Relaxed structures: amorphous Hf57Ti23La20 oxide

A learned potential made each cell by melting and quenching, and DFT then relaxed it at 0 K.

A cell of the glass, with its volume free (Hf19La6O63Ti8), relaxed in r2SCAN+rVV10:
96
Lattice="10.7366 0 0 0 10.7366 0 0 0 10.7366" pbc="T T T"
O 2.425 7.99 0.038
O 5.984 4.065 0.367
O 2.361 5.44 0.515
Hf 2.476 9.977 0.496
O 1.044 0.593 0.64
Ti 8.451 9.8 0.627
La 7.661 2.292 0.698
O 7.442 6.055 0.812
O 10.593 6.49 0.79
O 4.893 6.816 0.772
Ti 5.509 10.555 0.812
O 6.359 8.79 0.943
O 0.71 3.26 1.086
O 8.988 0.535 1.494
Hf 2.648 3.614 1.525
Ti 8.963 6.95 1.48
Hf 1.638 6.938 1.811
O 4.064 9.72 1.782
O 6.026 1.045 2.042
O 8.773 8.646 2.144
O 1.46 9.09 2.133
Hf 6.082 5.022 2.171
Hf 4.96 8.01 2.523
La 0.117 1.515 2.62
O 2.651 1.914 2.649
O 4.207 4.506 2.742
O 7.17 3.603 3.035
O 1.59 5.029 3.031
O 8.884 6.141 3.115
O 3.24 7.155 3.191
O 6.185 6.649 3.345
O 0.411 7.206 3.45
O 6.197 9.294 3.532
O 9.913 3.539 3.582
Hf 6.524 0.438 3.98
O 8.356 1.302 4.027
Hf 10.515 5.434 4.203
Hf 1.18 8.942 4.171
Hf 2.961 1.431 4.533
Ti 8.378 3.168 4.487
Hf 3.217 5.241 4.473
La 8.01 7.98 4.605
O 10.193 9.745 4.74
O 2.684 10.194 4.669
O 0.989 1.621 4.795
O 4.991 1.172 4.944
O 3.586 3.371 5.263
O 8.639 4.745 5.434
O 1.395 5.165 5.622
O 7.354 10.295 5.629
O 4.377 6.097 5.812
O 1.863 7.919 5.759
O 10.008 6.689 5.88
Hf 9.316 0.255 6.127
O 9.309 2.304 6.093
O 6.674 2.827 6.294
Ti 4.972 2.364 6.526
O 5.235 8.964 6.533
O 7.27 6.789 6.642
La 0.989 2.933 6.67
O 2.965 1.483 6.846
Ti 8.709 5.67 7.087
Hf 0.995 6.729 7.112
La 2.854 9.693 7.103
Hf 5.294 7.11 7.22
O 8.686 9.143 7.256
O 0.048 0.542 7.516
Hf 6.608 10.097 7.601
O 9.901 4.154 7.717
O 5.15 0.795 7.785
O 8.055 0.774 7.773
Hf 8.316 2.762 7.907
O 4.507 3.391 8.124
O 3.505 7.64 8.148
O 0.813 8.48 8.107
O 7.445 4.68 8.288
O 9.869 6.508 8.399
O 1.877 5.594 8.59
Hf 9.691 8.494 8.76
O 6.29 8.459 8.893
O 1.483 2.549 8.976
Hf 3.43 1.752 9.054
O 5.322 6.031 9.142
O 2.172 10.716 9.211
O 6.761 2.5 9.296
Ti 5.889 4.079 9.26
Hf 0.264 0.958 9.506
O 9.478 2.39 9.682
Hf 3.337 6.487 9.776
La 0.2 4.559 9.956
O 9.838 10.032 10.067
O 4.227 0.327 10.407
Ti 6.482 7.386 10.418
O 8.419 7.954 10.371
O 7.092 0.087 10.504
O 3.555 2.944 10.64

A cell of the glass, with its volume free (Hf20La8O68Ti8), relaxed in r2SCAN+rVV10:
104
Lattice="11.0199 0 0 0 11.0199 0 0 0 11.0199" pbc="T T T"
O 10.656 0.974 0.093
Hf 8.776 4.909 0.089
O 4.896 10.599 0.234
O 3.072 8.361 0.261
O 7.764 10.78 0.325
Hf 8.219 1.773 0.363
O 9.094 8.125 0.429
O 3.54 5.095 0.525
O 7.23 3.642 0.604
Hf 5.545 5.161 0.652
O 7.325 6.21 0.652
O 9.684 3.243 0.845
O 1.777 1.108 1.446
O 1.111 3.952 1.384
Hf 4.815 8.609 1.466
O 6.887 8.727 1.599
Ti 1.638 8.452 1.65
La 4.023 1.164 1.948
O 6.707 1.52 1.901
O 9.583 5.729 1.852
O 1.538 6.706 1.872
O 0.184 9.6 1.935
O 5.191 3.774 2.137
O 4.944 6.664 2.081
Hf 0.025 0.545 2.182
O 9.06 0.953 2.228
Hf 8.216 7.188 2.203
O 3.126 9.468 2.407
Hf 7.564 10.555 2.397
Hf 10.527 4.005 2.591
La 3.096 5.133 2.864
Ti 6.644 3.002 2.95
O 8.899 8.884 3.049
O 5.624 10.552 2.963
O 2.881 2.843 3.357
O 0.158 2.267 3.511
O 8.392 3.564 3.532
O 1.286 8.364 3.829
O 5.089 8.486 3.849
O 7.376 6.276 3.878
Ti 10.573 9.094 3.907
O 10.639 10.841 4.185
O 10.501 5.113 4.343
O 2.366 0.284 4.395
O 6.029 2.157 4.421
Hf 3.063 9.113 4.474
Ti 1.92 2.005 4.585
O 4.894 4.809 4.573
O 7.67 10.599 4.614
O 3.363 7.068 4.773
Ti 6.023 9.808 4.803
Hf 5.459 6.731 4.863
Hf 8.681 5.035 5.043
La 9.313 1.448 5.309
O 10.205 8.3 5.462
O 4.658 10.645 5.68
O 3.486 2.333 5.898
O 2.082 4.763 6.032
O 6.336 8.406 6.032
Hf 5.356 1.503 6.212
O 0.783 2.179 6.174
Hf 4.003 4.376 6.337
La 1.104 7.017 6.253
O 2.254 9.125 6.299
O 8.337 6.421 6.427
O 8.525 3.554 6.463
O 5 6.098 6.769
O 7.225 1.189 6.913
La 8.605 9.064 7.036
O 9.925 0.133 7.145
La 2.287 0.188 7.239
O 5.608 3.284 7.352
O 10.826 5.089 7.353
Hf 1.108 3.6 7.628
O 10.401 7.687 8.081
O 4.35 1.129 8.16
Hf 7.531 2.766 8.151
O 3.055 3.912 8.224
Hf 9.196 5.96 8.153
La 5.215 7.691 8.375
O 2.507 7.307 8.677
O 0.983 1.678 8.802
O 7.826 7.525 8.921
O 3.79 9.757 8.899
O 6.483 9.905 8.883
O 1.018 10.038 8.971
Hf 10.385 0.367 9.078
O 8.28 4.445 9.136
Hf 4.511 3.029 9.305
O 8.838 1.755 9.36
O 9.269 9.691 9.423
Ti 5.222 0.003 9.52
Ti 2.321 8.849 9.582
O 6.226 1.816 9.735
O 0.769 3.963 9.666
O 5.445 4.715 9.725
Ti 10.208 8.107 9.958
O 10.084 6.16 10.088
Hf 7.436 8.896 10.518
La 1.67 5.836 10.609
O 5.582 7.929 10.626
O 3.283 2.26 10.689
O 0.786 8.206 10.796
Hf 1.244 2.396 10.887

A cell of the glass, with its volume free (Hf20La6O65Ti8), relaxed in r2SCAN+rVV10:
99
Lattice="10.7398 0 0 0 10.7398 0 0 0 10.7398" pbc="T T T"
O 5.811 0.339 0.195
O 7.634 9.061 0.17
O 10.109 8.339 0.253
O 5.431 2.987 0.606
O 1.048 3.879 0.653
O 4.549 8.941 0.745
O 3.049 0.892 0.889
Hf 1.337 1.887 0.875
Hf 7.086 1.888 0.905
O 8.184 3.619 0.924
Hf 9.391 10.287 0.861
O 1.343 6.404 1.114
Hf 2.815 7.914 1.185
O 8.62 6.686 1.309
O 10.421 1.14 1.581
O 6.103 5.471 1.637
O 3.503 5.035 1.664
O 1.315 8.893 1.829
Hf 6.17 9.425 1.759
O 7.691 0.14 2.042
Ti 8.34 5.071 2.092
Hf 10.413 7.555 2.297
O 10.079 4.767 2.532
La 4.329 1.984 2.69
O 2.061 2.692 2.662
Hf 1.512 4.761 2.658
O 9.555 9.339 2.714
O 6.779 2.208 2.919
O 6.319 7.798 2.903
Hf 4.756 6.014 3.074
O 3.652 7.773 3.051
O 4.953 10.369 3.087
O 0.957 6.618 3.653
O 7.554 4.81 3.813
O 9.029 6.881 3.798
O 5.078 3.764 4.199
O 3.139 5.289 4.235
O 1.636 10.152 4.326
La 8.557 0.036 4.406
Ti 6.862 3.144 4.432
Hf 3.56 9.574 4.387
O 0.939 4.127 4.597
Hf 7.27 7.245 4.606
La 1.333 1.858 4.812
O 3.574 1.018 4.883
O 5.452 6.341 4.975
La 9.622 4.916 5.145
O 8.578 2.545 5.206
Ti 1.924 6.345 5.292
O 7.39 9.049 5.46
O 6.288 1.533 5.584
O 2.346 8.124 5.647
O 9.919 8.619 5.696
Ti 0.756 9.378 5.798
O 10.543 0.368 5.875
Hf 4.564 4.726 6.02
O 4.404 9.683 6.189
O 6.682 4.057 6.321
O 0.41 6.246 6.373
O 7.843 6.636 6.498
Hf 4.653 0.907 6.679
O 3.02 5.786 6.735
O 3.928 2.965 6.917
O 1.44 2.021 7.097
Ti 8.475 8.523 7.051
Hf 7.551 2.317 7.167
O 9.202 4.868 7.641
O 1.109 9.664 7.632
O 5.357 5.737 7.719
O 8.566 10.291 7.662
O 9.394 2.124 7.905
Ti 7.13 5.258 7.867
Hf 0.066 0.777 7.98
O 6.277 1.028 8.041
La 3.89 7.681 7.985
Ti 10.72 5.865 8.128
Ti 2.627 2.706 8.385
O 9.806 7.74 8.361
O 7.346 8.244 8.531
O 3.532 1.045 8.561
O 1.074 4.385 8.608
O 7.218 3.562 8.735
O 5.12 9.547 8.835
O 1.535 6.886 8.948
Hf 7.022 10.216 9.18
Hf 0.64 8.701 9.42
O 1.125 1.904 9.557
O 3.456 3.871 9.661
La 9.631 3.487 9.799
O 6.973 5.847 9.761
O 10.525 10.496 9.783
O 9.949 5.777 9.932
O 2.534 9.066 10.024
Hf 8.474 7.245 10.082
Hf 2.054 5.285 10.221
Hf 3.968 10.537 10.185
O 8.272 0.94 10.302
O 3.816 6.452 10.273
Hf 5.222 4.893 10.708

A cell of the glass, with its volume free (Hf20La8O68Ti8), relaxed in r2SCAN+rVV10:
104
Lattice="10.9963 0 0 0 10.9963 0 0 0 10.9963" pbc="T T T"
O 10.789 1.289 0.126
O 1.308 4.361 0.157
O 10.625 9.654 0.236
O 6.466 4.047 0.398
O 7.911 1.532 0.534
O 7.896 9.749 0.481
Ti 0.977 10.827 0.603
O 9.738 6.493 0.73
Ti 3.219 8.034 0.683
O 3.264 1.754 0.905
Hf 5.479 5.847 0.928
O 2.778 9.941 0.929
Hf 5.121 2.568 1.042
O 3.99 4.342 1.082
O 5.259 0.276 1.314
Hf 9.251 8.395 1.254
O 4.81 7.961 1.641
O 10.373 3.591 1.769
O 2.455 6.986 1.986
Ti 9.779 5.282 2.131
O 0.806 0.152 2.383
O 7.694 7.779 2.357
La 1.914 4.439 2.501
O 5.955 2.648 2.817
O 8.155 5.087 2.834
La 3.271 0.453 2.899
La 8.279 2.557 2.859
O 10.139 8.958 2.929
La 6.512 9.955 2.925
O 5.513 5.795 2.963
O 8.506 0.31 3.302
O 0.066 5.798 3.262
Hf 3.853 7.284 3.581
O 3.137 9.217 3.707
O 2.81 2.724 3.878
Hf 10.364 10.856 3.86
Hf 7.153 6.762 4.024
O 5.178 0.359 4.275
O 5.571 8.034 4.269
O 10.91 1.757 4.372
O 3.314 5.434 4.433
La 5.104 3.781 4.675
La 10.642 7.503 4.935
O 8.028 8.399 5.015
O 8.874 5.975 5.139
O 2.664 0.323 5.235
O 7.71 3.371 5.209
O 0.534 9.756 5.162
O 2.28 7.495 5.256
Hf 1.591 2.155 5.404
Ti 2.453 9.407 5.407
O 6.394 5.699 5.789
O 9.336 10.832 6.065
Hf 4.683 0.41 6.176
O 1.429 4.008 6.214
Ti 8.185 4.823 6.257
Hf 2.588 5.807 6.44
O 4.038 9.449 6.405
O 5.689 2.172 6.511
O 6.607 10.72 6.514
O 4.324 4.614 6.848
O 0.509 6.286 6.811
Hf 7.903 9.244 6.775
O 3.246 2.076 6.919
O 0.738 1.043 6.96
La 8.053 1.674 6.969
O 9.628 3.898 7.021
O 9.887 8.586 7.127
Ti 10.872 10.322 7.078
O 1.643 9.299 7.455
O 3.894 7.138 7.566
Ti 0.193 4.595 7.678
Hf 5.659 6.128 7.682
O 6.555 8.084 7.944
O 7.705 5.67 8.031
Hf 4.876 3.041 8.191
O 3.876 0.139 8.443
Hf 3.49 9.004 8.361
Hf 2.004 1.538 8.468
O 6.919 3.185 8.461
O 2.028 5.405 8.478
O 0.607 3.026 8.829
O 10.495 10.574 8.803
La 0.232 7.78 8.947
O 7.833 10.314 8.878
O 10.383 5.513 9.139
O 4.989 4.881 9.179
O 8.966 1.906 9.283
O 3.221 2.912 9.398
O 8.916 7.93 9.822
Hf 8.504 5.948 9.855
O 2.312 8.3 9.902
Hf 6.893 8.806 9.868
O 4.887 9.315 10.018
O 2.019 0.343 10.062
O 5.507 1.829 10.107
Hf 2.982 4.811 10.08
Ti 7.465 2.768 10.212
Hf 9.126 0.132 10.293
Hf 4.07 0.213 10.613
Hf 10.668 3.236 10.627
O 6.741 6.815 10.6
O 8.828 4.093 10.661
O 3.912 6.515 10.761

A cell of the glass, with its volume free (Hf20La6O65Ti8), relaxed in r2SCAN+rVV10:
99
Lattice="10.8257 0 0 0 10.8257 0 0 0 10.8257" pbc="T T T"
O 10.19 2.487 0.344
Hf 4.939 4.808 0.301
O 2.584 7.458 0.267
O 8.805 10.19 0.308
O 6.892 5.338 0.394
O 5.469 8.216 0.358
O 2.689 1.717 0.458
Ti 9.084 3.96 0.457
Ti 2.296 10.717 0.644
O 10.42 5.203 0.77
O 7.767 7.734 1.055
O 10.304 8.126 1.059
O 6.44 1.078 1.926
La 1.589 3.265 1.905
O 8.065 3.389 1.887
O 4.56 6.244 1.858
O 4.989 3.661 1.979
Hf 8.904 9.318 2.114
O 2.267 9.656 2.135
Ti 5.978 7.892 2.15
Hf 2.802 7.559 2.277
O 1.634 5.692 2.378
Hf 10.561 6.613 2.458
Ti 6.433 2.69 2.639
O 6.935 9.442 2.577
O 8.569 5.906 2.804
O 4.504 8.692 3.022
O 10.337 3.355 3.149
O 0.95 1.275 3.164
O 9.28 0.091 3.307
O 1.199 7.749 3.523
Hf 4.817 5.081 3.628
Ti 8.831 4.354 3.665
O 9.43 8.114 3.662
O 6.744 4.345 3.763
O 6.179 6.833 3.81
Ti 10.131 1.646 3.906
O 3.051 4.01 3.881
O 10.457 5.569 4.27
O 3.52 6.597 4.295
O 5.638 2.208 4.37
O 8.272 2.452 4.438
La 1.422 10.072 4.362
La 6.954 0.197 4.527
Hf 1.614 5.43 4.662
Hf 8.116 7.065 4.748
Hf 4.79 8.161 5.033
O 6.986 8.67 5.132
O 8.267 5.131 5.506
O 2.802 0.542 5.708
O 10.479 1.257 5.685
Hf 6.885 3.518 5.725
O 5.054 4.707 5.713
O 1.252 3.664 5.796
La 3.53 2.669 5.907
O 3.01 8.757 5.935
O 5.315 10.021 5.998
O 1.522 6.392 6.321
O 0.222 9.406 6.392
O 8.123 10.45 6.676
O 5.463 7.34 6.757
O 8.278 7.3 6.852
O 6.114 2.168 7.005
O 8.569 3.277 7.149
Ti 9.894 10.708 7.051
Hf 10.785 3.106 7.223
Hf 3.732 10.374 7.243
Hf 1.492 8.054 7.317
Hf 6.867 8.887 7.29
Hf 4.707 5.65 7.624
Hf 8.581 5.429 7.745
O 6.592 4.784 7.807
O 10.489 4.988 7.841
O 3.604 4.059 7.952
O 3.662 1.294 8.179
O 10.317 1.367 8.191
O 3.049 6.841 8.361
O 2.54 9.353 8.508
O 5.221 9.453 8.513
Hf 6.971 2.798 8.712
O 9.784 9.927 8.724
O 1.298 3.139 8.8
O 0.278 7.602 8.91
O 7.495 8.658 9.275
Hf 3.147 2.687 9.457
O 8.644 6.533 9.523
O 7.74 1.209 9.609
O 8.458 3.951 9.581
La 1.245 5.562 9.601
O 5.192 6.357 9.586
Hf 3.854 8.219 9.732
O 5.315 3.124 9.935
Hf 9.548 8.37 9.94
Hf 9.832 0.814 10.076
Ti 6.996 6.951 10.401
O 3.803 10.108 10.693
O 0.674 10.685 10.69
O 2.972 4.375 10.771
La 6.284 10.54 10.755

A cell of the glass, with its volume free (Hf20La8O68Ti8), relaxed in r2SCAN+rVV10:
104
Lattice="11.1531 0 0 0 11.1531 0 0 0 11.1531" pbc="T T T"
O 8.308 7.101 0.029
Ti 10.499 0.889 0.171
O 0.868 1.765 0.376
Hf 8.368 4.253 0.448
O 10.267 5.203 0.443
O 11.007 10.233 0.352
O 2.694 3.642 0.483
O 6.559 5.336 0.561
Hf 4.371 8.922 0.741
O 3.104 10.592 0.743
O 2.351 8.132 0.759
Hf 6.479 0.861 1.228
Ti 4.746 5.715 1.228
O 7.717 2.601 1.502
O 4.715 1.535 1.719
Ti 7.454 6.814 1.79
O 5.58 7.406 1.78
O 8.071 8.733 1.837
O 5.669 10.177 1.767
O 9.916 0.761 1.947
O 0.859 4.409 1.949
O 4.771 4.217 2.151
O 8.509 5.314 2.223
O 3.145 6.141 2.272
Hf 2.786 4.014 2.527
Hf 10.471 5.444 2.635
O 0.033 7.317 2.599
Hf 2.061 7.806 2.788
O 3.877 8.831 2.949
La 3.51 0.147 3.067
Hf 8.878 1.997 3.07
O 7.359 0.623 3.152
La 10.103 9.559 3.187
O 1.387 9.747 3.416
O 2.493 2.248 3.478
O 10.108 3.513 3.59
O 7.307 7.099 3.587
Hf 6.018 8.776 3.576
O 2.697 4.622 4.477
O 9.68 0.519 4.644
O 9.828 5.86 4.707
O 7.784 9.431 4.652
O 5.468 10.669 4.738
O 1.902 7.323 4.829
O 7.976 2.564 4.948
Hf 7.451 0.174 5.142
O 4.911 2.729 5.184
O 5.423 7.9 5.197
Hf 2.971 2.884 5.393
O 10.804 8.709 5.417
O 3.059 0.546 5.534
Hf 9.699 3.9 5.576
La 3.882 6.224 5.817
La 1.824 9.523 5.752
Hf 0.084 6.76 5.991
La 7.708 7.139 5.969
Hf 6.467 3.361 6.231
O 6.11 5.308 6.219
O 0.255 4.657 6.269
Ti 4.618 0.124 6.355
Ti 10.252 0.542 6.42
O 6.301 1.112 6.619
O 1.496 2.452 6.721
O 10.05 2.26 6.905
O 8.706 10.871 6.941
O 8.373 4.15 7.05
O 4.105 9.684 7.028
O 0.705 11.128 7.036
O 3.303 4.27 7.054
O 9.778 6.911 7.318
O 1.587 6.505 7.503
Hf 1.48 4.338 7.875
Ti 2.016 1.214 8.042
O 3.953 1.167 8.016
O 4.187 7.028 8.127
O 6.75 7.573 8.115
O 5.78 3.275 8.169
O 6.308 10.608 8.548
Hf 5.264 8.833 8.577
Ti 5.879 1.481 8.668
O 7.709 1.693 8.818
Hf 9.284 2.986 8.787
O 10.824 4.231 8.999
Hf 8.389 10.891 9.007
La 6.005 5.518 9.072
O 1.814 2.663 9.188
O 10.053 0.847 9.337
O 1.906 0.024 9.435
Hf 2.637 6.991 9.437
O 8.128 4.499 9.641
La 10.099 6.793 9.564
O 0.942 8.158 9.583
O 8.916 9.047 9.618
O 1.662 5.307 9.862
O 3.607 8.902 9.869
O 5.676 1.411 10.464
O 6.035 8.734 10.583
O 4.189 6.19 10.657
Hf 1.572 9.685 10.721
La 3.337 1.628 10.896
O 9.736 2.779 10.921
Hf 0.702 3.847 11.029
Ti 7.813 8.951 11.124
O 7.856 10.926 11.072
